Relaxed crystal structures

CeCoGa (C2/m), relaxed in r2SCAN:
{"group": "C2/m", "cell": {"a": 11.197, "b": 4.409, "c": 4.667, "beta": 109.17}, "sites": [["Ce", "4i", 0.1291, 0, 0.3502], ["Co", "4i", 0.1878, 0, 0.8285], ["Ga", "4i", 0.4153, 0, 0.1672]]}

CeCoSi (P4/nmm), relaxed in r2SCAN:
{"group": "P4/nmm", "origin": 2, "cell": {"a": 4.055, "c": 6.813}, "sites": [["Ce", "2c", 0.25, 0.25, 0.6847], ["Co", "2a", 0.75, 0.25, 0], ["Si", "2c", 0.25, 0.25, 0.1689]]}

CeCoSi (P4/nmm), no spin, relaxed in r2SCAN:
{"group": "P4/nmm", "origin": 2, "cell": {"a": 3.91, "c": 6.971}, "sites": [["Ce", "2c", 0.25, 0.25, 0.67], ["Co", "2a", 0.75, 0.25, 0], ["Si", "2c", 0.25, 0.25, 0.1728]]}

CeRhSi (P213), relaxed in r2SCAN:
{"group": "P2_13", "cell": {"a": 6.325}, "sites": [["Ce", "4a", 0.1333, 0.1333, 0.1333], ["Rh", "4a", 0.4271, 0.4271, 0.4271], ["Si", "4a", 0.8367, 0.8367, 0.8367]]}

CeRhAs (Pnma), relaxed in r2SCAN:
{"group": "Pnma", "cell": {"a": 7.656, "b": 4.441, "c": 7.123}, "sites": [["Ce", "4c", 0.0102, 0.25, 0.729], ["Rh", "4c", 0.2434, 0.25, 0.4456], ["As", "4c", 0.2168, 0.25, 0.0958]]}

CeRhAs (F-43m), relaxed in r2SCAN:
{"group": "F-43m", "cell": {"a": 6.365}, "sites": [["Ce", "4a", 0, 0, 0], ["As", "4b", 0.5, 0.5, 0.5], ["Rh", "4c", 0.25, 0.25, 0.25]]}

CeRhAs (I41md), relaxed in r2SCAN:
{"group": "I4_1md", "cell": {"a": 4.068, "c": 15.226}, "sites": [["Ce", "4a", 0, 0, 0], ["Rh", "4a", 0, 0, 0.5781], ["As", "4a", 0, 0, 0.4168]]}

CeNiAs (P63/mmc), relaxed in r2SCAN:
{"group": "P6_3/mmc", "cell": {"a": 4.11, "c": 16.039}, "sites": [["Ce", "2a", 0, 0, 0], ["Ce", "2b", 0, 0, 0.25], ["Ni", "4f", "1/3", "2/3", 0.13], ["As", "4f", "2/3", "1/3", 0.1242]]}

CeYAs (I4/mmm), relaxed in r2SCAN:
{"group": "I4/mmm", "cell": {"a": 4.159, "c": 16.749}, "sites": [["Ce", "4c", 0, 0.5, 0], ["Y", "4e", 0, 0, 0.3199], ["As", "4e", 0, 0, 0.1435]]}

CeScAs (I4/mmm), relaxed in r2SCAN:
{"group": "I4/mmm", "cell": {"a": 4.246, "c": 16.31}, "sites": [["Sc", "4c", 0, 0.5, 0], ["Ce", "4e", 0, 0, 0.3199], ["As", "4e", 0, 0, 0.1198]]}

CeRhAs (P-6m2), relaxed in r2SCAN:
{"group": "P-6m2", "cell": {"a": 4.277, "c": 3.816}, "sites": [["Ce", "1a", 0, 0, 0], ["Rh", "1d", "1/3", "2/3", 0.5], ["As", "1f", "2/3", "1/3", 0.5]]}

LaCeAs (I4/mmm), relaxed in r2SCAN:
{"group": "I4/mmm", "cell": {"a": 4.32, "c": 17.477}, "sites": [["Ce", "4c", 0, 0.5, 0], ["La", "4e", 0, 0, 0.3207], ["As", "4e", 0, 0, 0.1327]]}

CeGdAs (I4/mmm), relaxed in r2SCAN:
{"group": "I4/mmm", "cell": {"a": 4.167, "c": 16.984}, "sites": [["Ce", "4c", 0, 0.5, 0], ["Gd", "4e", 0, 0, 0.3181], ["As", "4e", 0, 0, 0.139]]}
